Relaxed crystal structures

SrPbW2O8 (I-4), relaxed in r2SCAN+rVV10:
{"group": "I-4", "cell": {"a": 5.43, "c": 11.883}, "sites": [["W", "2a", 0, 0, 0], ["W", "2c", 0, 0.5, 0.25], ["Sr", "2b", 0, 0, 0.5], ["Pb", "2d", 0, 0.5, 0.75], ["O", "8g", 0.2327, 0.146, 0.0826], ["O", "8g", 0.8585, 0.7337, 0.3338]]}

TlYW2O8 (C2/c), relaxed in r2SCAN+rVV10:
{"group": "C2/c", "cell": {"a": 10.613, "b": 10.43, "c": 7.489, "beta": 130.48}, "sites": [["W", "8f", 0.1969, 0.0017, 0.7327], ["Y", "4e", 0, 0.7279, 0.25], ["Tl", "4e", 0, 0.2946, 0.25], ["O", "8f", 0.3746, 0.9206, 0.8109], ["O", "8f", 0.0249, 0.8923, 0.4718], ["O", "8f", 0.2722, 0.1589, 0.8718], ["O", "8f", 0.1902, 0.9271, 0.9424]]}

TlAlW2O8 (P-3m1), relaxed in r2SCAN+rVV10:
{"group": "P-3m1", "cell": {"a": 5.567, "c": 7.205}, "sites": [["Al", "1a", 0, 0, 0], ["Tl", "1b", 0, 0, 0.5], ["W", "2d", "1/3", "2/3", 0.2317], ["O", "2d", "1/3", "2/3", 0.4736], ["O", "6i", 0.1579, 0.8421, 0.1533]]}

TlInW2O8 (P-3m1), relaxed in r2SCAN+rVV10:
{"group": "P-3m1", "cell": {"a": 5.853, "c": 7.31}, "sites": [["In", "1a", 0, 0, 0], ["Tl", "1b", 0, 0, 0.5], ["W", "2d", "1/3", "2/3", 0.2545], ["O", "2d", "1/3", "2/3", 0.4924], ["O", "6i", 0.1663, 0.8337, 0.1764]]}

TlAlW2O8 (P-3m1), relaxed in r2SCAN:
{"group": "P-3m1", "cell": {"a": 5.582, "c": 7.377}, "sites": [["Al", "1a", 0, 0, 0], ["Tl", "1b", 0, 0, 0.5], ["W", "2d", "1/3", "2/3", 0.2257], ["O", "2d", "1/3", "2/3", 0.4618], ["O", "6i", 0.1579, 0.8421, 0.15]]}

Sr2Bi2W3SiO16 (P-4), relaxed in r2SCAN+rVV10:
{"group": "P-4", "cell": {"a": 5.285, "c": 11.654}, "sites": [["Si", "1a", 0, 0, 0], ["W", "1d", 0.5, 0.5, 0.5], ["W", "2g", 0, 0.5, 0.247], ["Bi", "2g", 0, 0.5, 0.7839], ["Sr", "1b", 0, 0, 0.5], ["Sr", "1c", 0.5, 0.5, 0], ["O", "4h", 0.2267, 0.1305, 0.0794], ["O", "4h", 0.7374, 0.6458, 0.5865], ["O", "4h", 0.8553, 0.7402, 0.33], ["O", "4h", 0.2557, 0.6427, 0.1683]]}

TlScW2O8 (P-3m1), relaxed in r2SCAN+rVV10:
{"group": "P-3m1", "cell": {"a": 5.812, "c": 7.279}, "sites": [["Tl", "1a", 0, 0, 0], ["Sc", "1b", 0, 0, 0.5], ["W", "2d", "1/3", "2/3", 0.2489], ["O", "2d", "1/3", "2/3", 0.0098], ["O", "6i", 0.1653, 0.8347, 0.3284]]}

Tl2Al2W3MoO16 (P3m1), relaxed in r2SCAN+rVV10:
{"group": "P3m1", "cell": {"a": 5.564, "c": 14.409}, "sites": [["Al", "1a", 0, 0, 0], ["Al", "1a", 0, 0, 0.4998], ["Tl", "1a", 0, 0, 0.2483], ["Tl", "1a", 0, 0, 0.75], ["Mo", "1b", "1/3", "2/3", 0.1159], ["W", "1b", "1/3", "2/3", 0.6158], ["W", "1c", "2/3", "1/3", 0.8844], ["W", "1c", "2/3", "1/3", 0.384], ["O", "1b", "1/3", "2/3", 0.2356], ["O", "1b", "1/3", "2/3", 0.7368], ["O", "1c", "2/3", "1/3", 0.7635], ["O", "1c", "2/3", "1/3", 0.263], ["O", "3d", 0.1583, 0.8417, 0.0771], ["O", "3d", 0.1578, 0.8422, 0.5765], ["O", "3d", 0.8422, 0.1578, 0.9236], ["O", "3d", 0.8422, 0.1578, 0.4231]]}
